Relaxed surfaces of Cu2InBS4 (I-4)

Miller indices refer to the conventional cell with roughly a = 5.3 Å, c = 10.3 Å. A slab's termination, or an adsorbate's site, needn't be the most stable one. Unless it was free, the lattice is the bulk crystal's, which may come from another functional.

A (101) slab (3 B, 6 Cu, 3 In and 12 S atoms), relaxed in r2SCAN with the first 8 atoms held:
24
Lattice="5.2196 0 0 -2.6098 5.7541 0 0 0 27.7289" pbc="T T F"
Cu 2.61 3.387 11.822
S 3.995 1.594 12.097
Cu 0 5.672 12.985
S 1.552 4.071 13.724
In 0 2.203 14.148
S 1.225 0.187 14.863
B 2.61 4.488 15.311
S 3.668 2.96 15.907
S -1.169 3.72 7.199
Cu 2.685 5.149 7.893
Cu 2.803 2.556 8.67
S 4.116 0.67 9.12
In -0.156 4.505 9.32
S 1.169 2.576 10.212
B 0.011 1.062 10.695
S -1.515 5.322 11.264
Cu 2.61 0.997 16.459
S 1.442 5.014 16.778
Cu 0.015 3.379 17.582
S 1.445 1.689 18.308
In 2.707 5.4 18.92
B 2.927 1.839 19.392
S -1.289 3.37 19.58
S 3.453 0.391 20.348

A (100) slab (4 B, 8 Cu, 4 In and 16 S atoms), relaxed in r2SCAN:
32
Lattice="5.2196 0 0 0 10.2564 0 0 0 24.6185" pbc="T T F"
S 4.527 1.017 7.344
In 2.191 1.509 7.312
S 0.936 3.655 7.311
B 5.177 2.468 8.512
Cu 2.298 4.689 8.695
Cu 5.217 7.812 9.4
S 1.146 1.365 9.617
S 3.957 3.533 9.552
S 1.656 6.53 9.739
S 3.495 8.933 9.887
Cu 5.209 10.117 10.878
In 0.035 5.081 11.012
B 2.663 7.679 11.035
Cu 2.583 2.426 11.053
S 1.339 8.681 12.093
S 3.643 6.493 12.248
S 4.186 1.365 12.37
S 1.27 3.553 12.526
B 5.167 2.551 13.584
Cu 0.026 7.554 13.565
In 2.575 10.209 13.607
Cu 2.621 4.989 13.741
S 4.334 3.805 14.731
S 0.954 1.402 14.88
S 1.464 6.494 15.001
S 3.872 8.662 15.067
Cu 2.613 2.684 15.219
Cu 0.312 9.817 15.924
B 2.652 7.596 16.107
S 3.302 6.145 17.274
In 0.419 6.638 17.306
S 1.674 8.784 17.308

A (110) slab (3 B, 6 Cu, 3 In and 12 S atoms), relaxed in r2SCAN with the first 8 atoms held:
24
Lattice="6.3183 0 0 -2.0063 5.9913 0 0 0 23.9163" pbc="T T F"
S 0.826 3.668 10.861
Cu 3.159 0 10.979
B -1.003 2.996 10.979
S 5.258 1.048 11.096
S 4.498 3.729 12.593
Cu 0 0 12.824
In 2.156 2.996 12.824
S 2.204 0.542 13.055
S 5.01 0.64 7.125
S 1.157 4.077 7.14
Cu -0.638 2.814 7.745
B 1.439 5.763 7.73
S 2.385 0.755 8.908
Cu 2.061 3.052 8.989
In 0.041 0.011 9.105
S 4.317 3.552 9.411
S 4.992 0.722 14.561
B 3.178 0.021 14.681
Cu 5.141 3.084 14.806
S 1.075 4.054 14.799
Cu 2.581 2.997 15.993
In -1.768 5.59 16.067
S 2.389 0.745 16.261
S 4.467 3.436 17.006

A (102) slab (6 B, 12 Cu, 6 In and 24 S atoms), relaxed in r2SCAN with the first 16 atoms held:
48
Lattice="5.2196 0 0 0 14.6346 0 0 0 23.9864" pbc="T T F"
S 1.385 5.401 10.828
Cu 0 3.529 11.137
Cu 0 7.188 11.137
B 0 10.847 11.137
In 0 14.505 11.137
S 1.058 9.208 11.217
S 1.225 12.366 11.174
S 1.552 1.776 11.329
S 3.995 10.857 12.657
S 3.668 0.029 13.046
B 2.61 1.668 12.966
S 3.834 3.187 13.003
In 2.61 5.326 12.966
Cu 2.61 8.985 12.966
Cu 2.61 12.644 12.966
S 4.162 7.232 13.158
S 1.229 9.088 7.046
S 1.23 1.357 7.311
S 1.25 13.023 7.394
S 1.697 5.514 7.631
Cu 0.497 11.007 7.853
B 0.37 14.472 7.942
Cu 0.275 7.298 7.95
In 0.426 3.515 8.103
S 4.029 14.57 8.976
In 2.459 9.117 9.127
Cu 2.565 1.757 9.183
B 2.634 5.466 9.303
Cu 2.578 12.599 9.262
S 3.636 3.743 9.437
S 3.799 6.978 9.371
S 4.164 10.945 9.501
S 1.374 1.749 14.488
S 1.266 8.615 14.772
In 5.174 10.641 14.838
Cu 0 14.569 14.813
S 1.05 5.443 14.891
B 5.215 7.107 14.853
S 1.452 12.704 14.947
Cu 4.893 3.578 15.013
Cu 2.989 8.988 16.095
B 2.879 12.593 16.083
In 3.098 1.672 16.225
Cu 2.933 5.361 16.164
S 4.236 7.189 16.436
S 3.572 11.022 16.739
S 3.88 14.008 16.703
S 4.015 3.644 17.105

A (101) slab (5 B, 10 Cu, 5 In and 20 S atoms), relaxed in r2SCAN with the first 16 atoms held:
40
Lattice="5.2196 0 0 -2.6098 5.7541 0 0 0 37.0326" pbc="T T F"
In 0 2.203 14.148
S 1.225 0.187 14.863
B 2.61 4.488 15.311
S 3.668 2.96 15.907
Cu 2.61 1.019 16.474
S 1.385 4.981 16.749
Cu 0 3.305 17.637
S 1.552 1.703 18.376
In 2.61 5.59 18.8
S -1.385 3.573 19.515
B 2.61 2.121 19.963
S 3.668 0.593 20.559
Cu 0 4.406 21.126
S 1.385 2.614 21.401
Cu 0 0.937 22.289
S -1.058 5.09 23.028
S -1.201 3.719 7.2
Cu 2.661 5.155 7.898
Cu 2.779 2.555 8.678
S 4.094 0.671 9.132
In -0.186 4.512 9.317
S 1.136 2.581 10.209
B -0.015 1.064 10.708
S -1.526 5.333 11.271
Cu 2.595 3.401 11.764
S 3.973 1.598 12.114
Cu 0.005 5.664 12.999
S 1.558 4.063 13.717
In 2.608 3.225 23.456
S 3.838 1.201 24.147
B -0.005 5.512 24.618
S 1.049 3.982 25.215
Cu -0.012 2.018 25.753
S 1.439 0.289 26.081
Cu 2.622 4.402 26.88
S -1.172 2.711 27.606
In 2.7 0.671 28.226
B 0.309 2.862 28.693
S 1.312 4.392 28.882
S 0.832 1.414 29.65

A (101) slab (3 B, 6 Cu, 3 In and 12 S atoms), relaxed in r2SCAN+rVV10 with the first 8 atoms held:
24
Lattice="5.1971 0 0 -2.5986 5.7374 0 0 0 27.6799" pbc="T T F"
Cu 2.599 3.383 11.804
S 3.974 1.596 12.078
Cu 0 5.664 12.962
S 1.545 4.07 13.695
In 0 2.207 14.12
S 1.223 0.197 14.832
B 2.599 4.487 15.279
S 3.653 2.962 15.876
S -1.156 3.704 7.182
Cu 2.679 5.133 7.883
Cu 2.788 2.554 8.658
S 4.1 0.674 9.105
In -0.159 4.498 9.305
S 1.165 2.578 10.202
B 0.011 1.064 10.68
S -1.506 5.311 11.25
Cu 2.6 1.007 16.424
S 1.437 5.014 16.744
Cu 0.014 3.383 17.539
S 1.437 1.699 18.264
In 2.71 5.388 18.877
B 2.921 1.835 19.347
S -1.269 3.36 19.542
S 3.433 0.378 20.297

A (100) slab (4 B, 8 Cu, 4 In and 16 S atoms), relaxed in r2SCAN+rVV10:
32
Lattice="5.1971 0 0 0 10.2303 0 0 0 24.5827" pbc="T T F"
In 2.184 1.487 7.31
S 0.934 3.639 7.307
S 4.52 0.986 7.366
B 5.164 2.455 8.517
Cu 2.292 4.682 8.685
Cu 5.186 7.805 9.377
S 3.941 3.522 9.546
S 1.154 1.36 9.623
S 1.646 6.523 9.715
S 3.47 8.931 9.87
Cu 5.182 10.098 10.869
In 0.039 5.071 10.995
B 2.645 7.668 11.013
Cu 2.584 2.42 11.05
S 1.325 8.663 12.075
S 3.622 6.48 12.222
S 4.173 1.365 12.361
S 1.274 3.548 12.508
Cu 0.014 7.535 13.532
B 5.151 2.553 13.57
In 2.56 10.186 13.588
Cu 2.614 4.983 13.713
S 4.326 3.816 14.713
S 0.952 1.408 14.867
S 1.445 6.475 14.959
S 3.855 8.637 15.037
Cu 2.609 2.69 15.206
Cu 0.306 9.797 15.897
B 2.632 7.57 16.066
S 3.275 6.101 17.217
In 0.415 6.602 17.272
S 1.665 8.754 17.276

A (110) slab (3 B, 6 Cu, 3 In and 12 S atoms), relaxed in r2SCAN+rVV10 with the first 8 atoms held:
24
Lattice="6.2984 0 0 -2.01 5.9691 0 0 0 23.8741" pbc="T T F"
S 0.819 3.657 10.845
Cu 3.149 0 10.965
B -1.005 2.985 10.965
S 5.238 1.041 11.085
S 4.479 3.717 12.575
Cu 0 0 12.802
In 2.144 2.985 12.802
S 2.195 0.538 13.029
S 5 0.64 7.113
S 1.146 4.058 7.13
Cu -0.643 2.801 7.745
B 1.427 5.742 7.722
S 2.38 0.756 8.902
Cu 2.045 3.045 8.982
In 0.042 0.015 9.098
S 4.293 3.539 9.402
S 4.977 0.722 14.531
B 3.167 0.021 14.653
Cu 5.122 3.073 14.772
S 1.064 4.034 14.774
Cu 2.581 2.992 15.955
In -1.775 5.561 16.032
S 2.38 0.744 16.232
S 4.465 3.409 16.98

A (102) slab (6 B, 12 Cu, 6 In and 24 S atoms), relaxed in r2SCAN+rVV10 with the first 16 atoms held:
48
Lattice="5.1971 0 0 0 14.5842 0 0 0 23.9503" pbc="T T F"
S 1.375 5.395 10.816
Cu 0 3.53 11.123
Cu 0 7.176 11.123
B 0 10.822 11.123
In 0 14.468 11.123
S 1.054 9.187 11.206
S 1.223 12.337 11.16
S 1.545 1.787 11.312
S 3.974 10.835 12.638
B 2.599 1.678 12.946
In 2.599 5.324 12.946
Cu 2.599 8.97 12.946
Cu 2.599 12.616 12.946
S 3.653 0.043 13.028
S 3.822 3.193 12.982
S 4.143 7.227 13.135
S 1.225 9.064 7.028
S 1.228 1.365 7.295
S 1.253 12.984 7.384
S 1.693 5.509 7.618
Cu 0.496 10.975 7.847
Cu 0.269 7.286 7.947
B 0.371 14.431 7.932
In 0.426 3.514 8.099
S 4.008 14.531 8.966
In 2.441 9.1 9.115
Cu 2.547 1.759 9.174
B 2.622 5.46 9.293
Cu 2.571 12.576 9.259
S 3.618 3.739 9.432
S 3.781 6.971 9.367
S 4.146 10.919 9.49
S 1.364 1.765 14.466
S 1.262 8.6 14.745
B 5.191 7.097 14.827
In 5.148 10.621 14.815
Cu 0 14.536 14.787
S 1.045 5.436 14.865
S 1.444 12.68 14.921
Cu 4.877 3.572 14.984
Cu 2.922 5.348 16.127
Cu 2.976 8.975 16.065
B 2.868 12.57 16.06
In 3.093 1.688 16.192
S 4.219 7.177 16.413
S 3.557 10.999 16.722
S 3.872 13.98 16.681
S 4.016 3.651 17.082

A (101) slab (5 B, 10 Cu, 5 In and 20 S atoms), relaxed in r2SCAN+rVV10 with the first 16 atoms held:
40
Lattice="5.1971 0 0 -2.5986 5.7374 0 0 0 36.9469" pbc="T T F"
In 0 2.207 14.12
S 1.223 0.197 14.832
B 2.599 4.487 15.279
S 3.653 2.962 15.876
Cu 2.599 1.03 16.437
S 1.375 4.98 16.711
Cu 0 3.31 17.595
S 1.545 1.717 18.328
In 2.599 5.59 18.754
S -1.375 3.581 19.465
B 2.599 2.133 19.912
S 3.653 0.608 20.51
Cu 0 4.413 21.071
S 1.375 2.626 21.345
Cu 0 0.956 22.229
S -1.054 5.1 22.962
S -1.188 3.708 7.182
Cu 2.652 5.139 7.889
Cu 2.766 2.557 8.666
S 4.076 0.676 9.116
In -0.19 4.506 9.303
S 1.131 2.583 10.196
B -0.016 1.068 10.693
S -1.517 5.325 11.257
Cu 2.583 3.4 11.744
S 3.95 1.601 12.095
Cu 0.006 5.656 12.978
S 1.551 4.063 13.687
In 2.596 3.239 23.392
S 3.827 1.222 24.079
B -0.006 5.522 24.549
S 1.044 3.995 25.148
Cu -0.013 2.039 25.682
S 1.432 0.318 26.009
Cu 2.607 4.422 26.802
S -1.171 2.735 27.524
In 2.7 0.69 28.146
B 0.31 2.875 28.611
S 1.319 4.399 28.809
S 0.821 1.418 29.561
